Relaxed structures: amorphous In57Zn26Sn11Hf6 oxide

A learned potential made each cell by melting and quenching, and DFT then relaxed it at 0 K.

A cell of the glass, with its volume free (Hf2In24O61Sn5Zn11), relaxed in r2SCAN+rVV10:
103
Lattice="10.9393 0 0 0 10.9393 0 0 0 10.9393" pbc="T T T"
O 4.9 7.755 0.009
O 2.186 10.076 0.257
In 10.901 6.689 0.589
Sn 8.949 9.344 0.555
In 6.863 1.202 0.682
O 2.078 2.372 0.712
O 4.791 4.866 0.888
In 3.437 6.459 1.028
O 5.228 10.496 1.138
O 8.702 2.22 1.211
Zn 0.939 3.754 1.4
In 3.815 3.189 1.617
O 7.668 8.131 1.576
Sn 5.775 8.605 1.629
O 10.524 8.589 1.626
O 0.339 0.352 1.908
O 2.391 4.906 2.057
O 8.536 10.694 2.084
Sn 1.399 9.494 2.186
O 2.221 7.661 2.309
O 5.984 1.924 2.452
O 10.579 6.136 2.644
Hf 9.764 1.388 2.743
O 10.688 3.198 2.825
O 5.036 7.176 2.886
In 4.631 0.464 3.149
O 7.674 4.209 3.214
O 2.907 10.297 3.224
O 3.187 2.057 3.294
Zn 9.491 4.706 3.36
O 5.735 9.56 3.613
In 6.498 5.83 3.729
In 1.632 6.073 3.662
In 9.827 7.956 3.73
Zn 7.499 10.376 3.695
O 5.181 4.113 4.098
O 0.53 9.377 4.053
Zn 1.811 0.674 4.183
Sn 6.713 2.744 4.247
O 8.24 1.332 4.269
O 8.226 6.846 4.548
O 10.906 1.204 4.626
Zn 0.443 3.121 4.944
O 1.931 4.335 4.892
Hf 4.602 8.188 4.911
O 8.656 9.438 4.917
O 5.421 1.303 5.072
In 3.657 3.043 5.097
O 2.975 6.979 5.13
O 0.284 7.031 5.152
O 9.783 4.25 5.294
O 5.774 6.682 5.555
O 3.354 9.482 5.84
In 9.47 0.134 5.916
O 2.83 1.207 5.922
In 1.452 8.657 5.906
O 6.887 3.687 6.278
Zn 2.631 5.48 6.429
In 7.655 8.111 6.356
In 10.29 5.807 6.533
O 5.77 9.122 6.52
In 4.581 0.01 6.666
Zn 9.333 3.225 6.865
O 0.287 10.326 6.885
O 3.889 3.985 6.958
O 0.369 2.721 7.082
O 8.425 1.576 7.221
In 5.535 5.377 7.18
In 1.42 1.009 7.389
O 9.284 7.304 7.434
O 1.082 5.492 7.608
O 8.678 9.934 7.683
Sn 6.741 2.563 7.93
O 3.976 6.646 7.983
O 5.146 1.406 8.094
O 1.354 8.236 8.071
O 6.792 6.929 8.173
O 9.391 4.528 8.363
In 10.33 8.836 8.459
In 5.219 8.133 8.751
In 0.574 3.875 8.92
O 5.786 4.107 8.894
Zn 2.342 6.231 8.939
O 3.991 9.765 8.88
In 3.859 2.999 9.046
In 8.889 0.573 9.119
Zn 8.46 6.319 9.112
O 2.43 1.227 9.165
O 2.49 4.354 9.634
Zn 2.263 8.854 9.646
O 10.45 2.1 9.722
O 7.578 2.188 9.721
O 10.363 10.311 10.14
O 9.538 7.732 10.196
In 3.953 0.177 10.457
O 7.577 10.451 10.461
In 9.038 3.586 10.613
O 1.87 7.109 10.608
Zn 6.192 4.934 10.675
O 7.971 5.337 10.74
In 0.885 0.91 10.839
O 4.809 2.03 10.856
O 10.849 4.683 10.904

A cell of the glass, with its volume free (Hf3In24O61Sn4Zn11), relaxed in r2SCAN+rVV10:
103
Lattice="11.1443 0 0 0 11.1443 0 0 0 11.1443" pbc="T T T"
Zn 9.626 1.481 0.04
O 2.957 0.047 0.089
O 3.896 6.39 0.322
O 7.735 10.037 0.347
Zn 1.151 10.606 0.276
In 9.209 8.443 0.435
O 10.578 6.83 0.541
O 4.786 9.014 0.584
O 7.51 7.166 0.798
Zn 1.043 2.225 0.857
O 10.448 3.218 0.926
O 5.297 1.13 1.107
O 6.413 4.123 1.056
O 1.741 8.428 1.182
Zn 6.495 8.732 1.442
O 3.45 3.7 1.512
Zn 4.14 10.66 1.528
In 7.266 0.465 1.806
O 9.323 0.954 1.99
In 3.601 7.68 1.99
O 1.096 0.827 2.19
Hf 5.15 2.928 2.158
O 9.996 9.046 2.227
In 6.809 5.815 2.281
O 8.695 4.944 2.595
In 9.147 2.938 2.66
O 5.504 7.367 2.77
In 0.439 7.763 2.835
O 6.971 9.958 2.975
In 10.612 10.822 3.094
O 7.1 2.192 3.16
O 3.968 9.718 3.255
Zn 2.22 1.638 3.533
O 2.376 7.008 3.58
O 4.155 2.003 3.691
O 5.474 4.442 3.726
O 0.755 9.493 4.026
O 7.595 6.777 4.231
In 5.807 8.936 4.264
O 1.793 3.474 4.4
O 10.091 3.59 4.403
O 10.718 6.618 4.38
Sn 9.067 5.451 4.523
In 3.755 3.787 4.812
In 2.599 9.84 4.808
O 9.926 0.41 4.957
O 2.056 0.689 5.247
In 6.527 2.498 5.234
In 6.112 5.988 5.434
O 7.588 4.266 5.593
In 2.971 6.809 5.583
O 4.829 7.711 5.572
Hf 0.389 3.945 5.722
Zn 0.316 0.549 6.112
O 6.902 9.315 6.086
In 8.492 10.668 6.051
O 6.864 0.79 6.229
O 4.296 5.26 6.22
O 4.651 2.691 6.424
O 1.426 5.578 6.441
In 11.112 7.302 6.399
O 1.861 8.423 6.362
O 9.954 5.313 6.471
Zn 3.429 1.222 6.585
O 3.853 10.383 6.585
O 9.491 8.593 6.764
O 0.417 2.374 6.871
O 7.321 6.413 7.171
Zn 5.642 10.698 7.213
In 8.439 4.68 7.726
Hf 7.547 8.259 7.741
O 0.482 10.633 7.746
In 2.386 9.827 7.999
In 4.916 4.365 8.081
O 6.831 3.491 8.222
O 8.449 10.464 8.242
O 2.667 1.029 8.437
Zn 1.242 5.389 8.479
O 0.29 7.248 8.648
In 10.256 9.354 8.639
O 3.078 4.883 8.842
O 5.978 9.066 8.775
In 0.842 2.131 8.906
O 5.347 0.586 9.024
O 10.999 4.022 8.962
O 5.686 6.089 9.331
O 8.612 7.963 9.465
O 2.695 8.446 9.502
In 7.048 10.875 9.759
O 8.501 4.848 9.923
In 4.648 7.797 9.994
Sn 3.843 1.392 10.085
O 4.766 3.215 10.089
Zn 7.376 6.441 10.166
In 6.922 3.382 10.32
O 0.116 0.956 10.474
O 2.202 2.743 10.53
Sn 1.095 7.58 10.58
O 11.061 9.323 10.558
O 1.394 5.556 10.739
O 7.776 1.55 10.798
In 10.435 4.902 10.843
Sn 3.213 4.595 10.866

A cell of the glass, with its volume free (Hf2In24O61Sn5Zn11), relaxed in r2SCAN+rVV10:
103
Lattice="11.0805 0 0 0 11.0805 0 0 0 11.0805" pbc="T T T"
O 0.392 9.444 0.064
O 0.193 5.677 0.622
O 7.984 6.604 0.775
O 7.31 1.601 0.901
Zn 7.478 3.581 1.003
O 3.552 6.409 0.998
O 4.257 2.463 1.141
O 1.612 3.443 1.136
In 5.828 6.094 1.221
Zn 5.358 0.85 1.446
In 3.888 8.71 1.448
O 9.402 3.617 1.533
In 9.354 1.403 1.613
Zn 1.897 5.382 1.632
In 8.037 8.673 1.597
Zn 9.647 5.738 1.747
Zn 2.223 1.591 1.764
O 9.951 7.769 1.956
In 0.087 9.47 2.146
O 5.764 8.022 2.232
O 9.234 10.452 2.171
O 6.403 4.524 2.351
O 4.031 10.69 2.351
O 2.11 8.553 2.534
O 0.859 0.362 2.697
In 4.764 3.417 2.898
Zn 2.398 10.267 3.372
O 1.352 5.701 3.473
O 5.809 1.771 3.626
O 2.776 2.153 3.649
O 9.126 5.565 3.599
O 9.114 1.657 3.654
O 7.889 8.777 3.784
In 9.306 3.657 4.189
In 9.513 7.442 4.24
O 0.043 8.753 4.243
In 8.848 10.698 4.242
O 4.031 4.572 4.397
In 1.763 7.484 4.428
In 5.75 8.218 4.412
In 4.174 0.754 4.517
In 2.022 4.069 4.595
In 0.848 1.272 4.698
O 0.14 3.206 4.84
O 3.758 7.391 5.004
O 5.131 10.104 4.972
O 2.24 10.783 5.222
Zn 6.774 2.155 5.294
O 6.183 6.281 5.445
O 10.503 11.058 5.677
O 7.689 0.371 5.796
O 8.089 3.387 5.91
Sn 4.323 5.687 6.074
O 2.15 2.411 6.324
O 9.116 7.237 6.275
O 6.763 8.742 6.3
O 5.206 1.313 6.353
O 2.26 5.244 6.449
O 0.957 7.889 6.618
In 0.949 9.965 6.807
Sn 6.066 10.544 6.751
Sn 7.286 6.979 6.946
O 4.966 4.067 7.108
Zn 3.824 2.381 7.205
O 10.372 4.9 7.203
In 9.211 0.483 7.303
In 0.883 3.598 7.43
Zn 10.551 6.8 7.49
Zn 2.27 6.921 7.565
O 10.159 2.212 7.81
Hf 8.825 3.699 7.806
O 4.209 6.806 7.888
O 7.291 5.25 8.092
O 4.892 9.955 8.233
O 10.364 10.17 8.413
O 7.556 10.744 8.357
O 1.907 10.891 8.396
O 7.296 2.511 8.751
O 7.46 7.781 8.788
Hf 5.67 3.79 8.958
O 4.377 2.118 9.111
Zn 8.97 9.09 9.235
O 9.836 7.226 9.341
O 1.249 3.389 9.417
O 1.832 6.806 9.451
In 3.65 11.019 9.575
O 9.285 4.454 9.73
In 5.958 9.031 9.812
O 4.051 4.68 9.87
Sn 8.045 6.067 9.924
In 0.509 0.128 9.962
Sn 3.76 6.683 9.966
In 7.242 0.804 10.077
O 5.704 7.036 10.438
O 3.749 8.819 10.461
In 2.959 3.003 10.565
O 6.676 4.594 10.608
In 0.311 7.449 10.698
O 10.249 1.481 10.826
O 7.825 9.603 10.808
O 5.446 10.98 10.764
O 2.29 0.886 10.93
In 10.875 3.641 10.928

A cell of the glass, with its volume free (Hf3In22O57Sn4Zn10), relaxed in r2SCAN+rVV10:
96
Lattice="10.771 0 0 0 10.771 0 0 0 10.771" pbc="T T T"
In 10.48 3.69 0.02
O 0.263 7.647 0.059
Zn 6.238 9.737 0.293
Zn 6.264 4.816 0.425
O 9.217 5.207 0.433
Sn 9.641 9.086 0.373
In 4.553 7.379 0.649
O 2.537 0.828 0.733
In 7.726 1.659 0.678
In 4.167 2.072 0.939
O 5.774 0.779 0.952
O 8.04 10.293 0.951
O 9.703 2.074 1.174
Zn 2.132 9.788 1.257
O 0.163 10.278 1.43
O 6.783 3.304 1.504
In 2.683 4.876 1.597
O 6.431 6.36 1.605
Zn 8.491 6.19 1.887
O 9.128 8.001 2.003
O 5.697 8.975 2.15
O 3.543 6.657 2.384
O 3.824 3.411 2.469
Hf 10.626 1.052 2.7
O 0.931 5.346 2.704
Zn 5.505 0.134 2.83
O 1.097 2.572 2.761
In 7.843 9.271 2.948
O 2.13 8.972 2.987
Zn 7.644 3.549 3.2
O 3.815 0.77 3.304
In 5.472 7.039 3.363
In 1.518 7.127 3.436
O 8.726 5.134 3.564
O 9.288 2.319 3.848
O 9.312 10.584 3.909
In 10.64 4.063 3.978
In 2.735 2.418 4.099
O 7.327 7.725 4.328
O 6.761 10.642 4.293
In 3.238 9.925 4.427
O 1.265 0.23 4.553
O 6.857 2.702 4.785
Zn 10.64 9.481 4.796
O 5.23 5.667 4.909
O 10.645 7.584 4.904
O 4.603 8.355 4.895
Sn 8.224 1.211 5.244
O 2.451 6.469 5.23
O 1.126 3.103 5.388
In 8.629 6.307 5.369
O 4.086 2.731 5.68
In 6.52 9.051 5.827
Hf 5.671 3.96 5.88
O 10.277 5.021 5.941
Sn 4.099 6.776 6.306
O 3.556 10.531 6.449
O 7.4 4.967 6.582
In 0.908 6.499 6.576
O 10.319 10.281 6.615
In 1.476 0.18 6.709
O 7.596 10.673 6.798
O 9.148 2.297 6.906
O 8.018 7.728 6.9
Hf 0.366 3.454 7.247
O 5.446 7.975 7.323
O 4.501 5.11 7.399
In 4.127 1.696 7.502
O 6.163 2.73 7.524
O 1.975 2.003 7.569
O 1.596 4.888 7.848
O 2.844 7.617 7.782
In 9.315 8.979 7.876
O 10.734 7.429 8.121
Zn 6.785 0.927 8.239
Sn 7.875 3.798 8.169
In 4.095 9.262 8.521
Zn 9.544 1.115 8.558
O 9.7 4.52 8.6
O 5.105 0.255 8.736
In 6.847 7.041 8.652
O 2.01 10.214 8.688
In 3.249 4.597 9.081
O 0.133 2.341 9.198
In 1.484 8.257 9.331
O 7.935 2.036 9.394
O 6.88 5.103 9.369
O 9.894 10.235 9.445
O 3.758 2.575 9.563
In 1.88 1.351 9.677
Zn 9.787 6.341 9.714
O 8.49 7.927 9.692
O 5.657 8.349 9.898
O 3.088 8.681 10.649
O 1.713 4.198 10.681
O 4.259 5.38 10.733

A cell of the glass, with its volume free (Hf2In24O61Sn5Zn11), relaxed in r2SCAN+rVV10:
103
Lattice="11.0266 0 0 0 11.0266 0 0 0 11.0266" pbc="T T T"
O 10.153 8.151 0.003
Zn 8.496 7.073 0.309
O 6.976 2.22 0.432
Zn 6.394 9.029 0.441
O 8.955 0.106 0.479
O 0.531 10.56 0.51
O 1.942 6.894 0.784
O 5.043 7.435 0.791
O 4.321 2.456 1.028
In 0.613 3.428 0.955
O 7.866 5.453 1.114
O 3.194 0.089 1.228
In 5.594 0.791 1.612
Sn 8.773 1.755 1.592
In 9.883 9.547 1.556
O 8.032 8.553 1.747
O 10.816 5.232 1.779
In 3.606 8.998 1.751
O 5.306 4.603 1.862
Zn 6.236 6.327 1.865
O 2.329 4.237 1.978
O 10.848 1.877 2.154
O 5.47 9.787 2.151
In 1.41 0.426 2.341
Sn 1.592 5.984 2.567
O 7.619 0.43 2.767
In 8.985 4.929 2.783
Hf 3.965 3.414 2.882
O 8.283 3.017 3.035
O 3.167 7.313 3.158
O 10.978 10.098 3.246
In 6.991 9.323 3.431
O 2.538 1.911 3.481
O 5.228 1.847 3.552
O 2.813 10.038 3.578
O 6.41 7.102 3.691
O 0.473 7.168 3.699
Zn 4.671 6.473 4.09
O 4.088 4.701 4.396
In 7.183 1.579 4.477
In 1.808 8.517 4.505
O 9.134 5.691 4.638
In 3.978 0.417 4.653
O 1.292 4.553 4.746
O 8.453 8.936 4.844
O 5.895 10.612 4.93
In 10.083 10.43 5.115
In 1.36 2.5 5.161
Zn 10.983 5.889 5.162
O 10.64 1.495 5.443
In 7.774 6.993 5.458
O 7.547 2.938 5.922
O 8.377 0.333 5.951
Zn 2.925 4.993 5.982
O 2.581 7.004 6.002
O 2.704 1.136 6.089
O 0.751 9.526 6.058
O 6.027 7.848 6.393
In 7.058 9.805 6.573
O 10.952 6.777 6.869
Zn 4.243 7.512 6.901
In 9.231 1.951 7.051
O 4.713 4.978 7.165
O 7.726 5.649 7.152
Zn 1.779 0.037 7.361
O 2.207 3.714 7.438
In 6.488 3.928 7.359
O 3.083 9.175 7.352
Sn 1.367 8.02 7.484
O 8.332 8.294 7.489
Zn 9.619 5.749 7.672
O 10.047 3.812 7.945
O 5.96 10.752 8.029
O 0.178 1.364 8.178
In 6.8 6.981 8.513
O 7.72 2.588 8.574
Zn 3.787 4.035 8.578
Sn 0.803 3.235 8.722
O 0.349 9.223 8.784
O 8.88 0.065 8.874
O 4.808 7.559 8.872
In 4.403 9.774 8.965
O 2.714 0.045 9.113
O 1.958 6.881 9.067
In 9.281 9.037 9.149
In 6.975 0.871 9.523
O 4.821 2.56 9.474
O 6.665 4.908 9.602
O 9.392 6.052 9.627
In 8.628 4.11 9.846
In 10.503 0.786 10.142
O 7.468 8.228 10.068
O 0.759 4.564 10.184
Zn 1.604 9.733 10.203
O 3.943 4.944 10.326
In 0.334 6.544 10.44
Sn 3.577 6.887 10.414
In 3.346 1.364 10.539
O 1.374 2.114 10.451
O 3.256 8.893 10.65
O 5.629 10.789 10.698
O 9.692 2.749 10.971
Hf 5.561 3.842 11.02

A cell of the glass, with its volume free (Hf3In24O61Sn4Zn11), relaxed in r2SCAN+rVV10:
103
Lattice="11.0083 0 0 0 11.0083 0 0 0 11.0083" pbc="T T T"
O 8.627 4.494 0.242
Sn 10.142 0.015 0.298
Zn 5.513 10.981 0.562
O 6.224 9.211 0.713
O 0.849 3.433 0.757
In 2.778 4.987 0.824
In 7.551 2.835 0.927
O 9.468 1.821 0.959
In 2.542 9.756 0.954
O 3.655 0.532 1.15
In 10.478 5.057 1.108
In 10.753 7.954 1.093
O 1.267 6.285 1.308
Hf 5.371 7.283 1.317
O 6.89 0.878 1.54
O 0.69 0.556 1.725
O 3.818 3.282 1.683
O 6.288 5.493 1.849
O 9.595 9.71 1.822
Zn 7.674 9.637 2.038
O 3.877 8.564 2.105
Sn 10.872 2.33 2.33
O 1.194 8.788 2.422
O 3.922 5.978 2.492
Zn 7.943 6.044 2.599
O 9.793 6.673 2.588
O 6.939 7.803 2.71
In 3.17 1.569 2.976
O 6.977 3.205 3.032
O 9.874 3.978 2.951
In 2.377 7.214 3.098
In 5.145 4.415 3.227
Zn 6.56 0.778 3.397
In 0.142 10.291 3.35
O 1.428 2.63 3.516
O 9.663 1.514 3.89
O 4.718 0.504 3.981
O 7.623 10.113 4.014
O 1.448 5.572 4.081
O 2.032 0.026 4.257
Hf 8.438 3.137 4.367
O 3.894 3.201 4.449
O 8.269 5.344 4.544
In 10.388 5.88 4.497
In 6.835 8.325 4.637
In 3.647 9.915 5.044
O 7.124 1.569 5.126
Sn 1.838 3.845 5.068
O 2.52 8.01 5.136
O 5.477 5.469 5.267
O 10.618 10.012 5.267
In 8.778 0.13 5.499
O 5.04 8.437 5.598
In 5.001 1.837 5.725
O 10.902 4.209 5.82
In 0.951 0.59 6.107
In 3.807 6.564 6.109
O 10.567 7.181 6.209
O 2.149 2.264 6.306
O 8.023 3.554 6.348
Sn 7.178 5.356 6.363
O 7.432 7.365 6.388
Zn 1.06 8.439 6.495
O 4.246 0.132 6.645
O 2.538 4.971 6.663
O 10.11 1.311 6.778
Zn 9.174 8.242 7.124
O 8.43 10.029 7.207
O 1.651 10.097 7.335
Zn 5.888 8.221 7.403
O 4.944 2.942 7.493
In 9.834 3.216 7.588
In 0.523 5.693 7.667
In 2.844 3.262 8.044
O 4.573 6.823 8.038
O 9.513 5.244 8.142
O 1.621 7.341 8.151
O 6.868 5.014 8.362
Zn 9.143 0.356 8.487
O 0.748 3.705 8.578
In 6.57 2.638 8.722
O 5.664 9.472 8.717
In 4.101 10.888 8.663
O 8.504 2.186 8.898
O 8.513 7.734 8.856
Zn 1.174 10.15 9.164
Zn 3.15 7.664 9.279
O 2.726 1.585 9.397
O 10.986 0.747 9.598
In 5.209 5.467 9.624
Hf 8.433 5.923 9.723
O 5.463 0.996 9.835
O 3.442 4.236 9.891
In 7.249 8.977 9.886
O 3.022 9.546 9.893
Zn 0.881 2.402 10.063
O 8.599 10.484 10.198
O 6.008 3.519 10.581
O 6.663 6.822 10.571
O 10.038 6.617 10.734
In 4.138 2.344 10.84
O 3.946 6.699 10.869
O 0.542 9.493 10.89
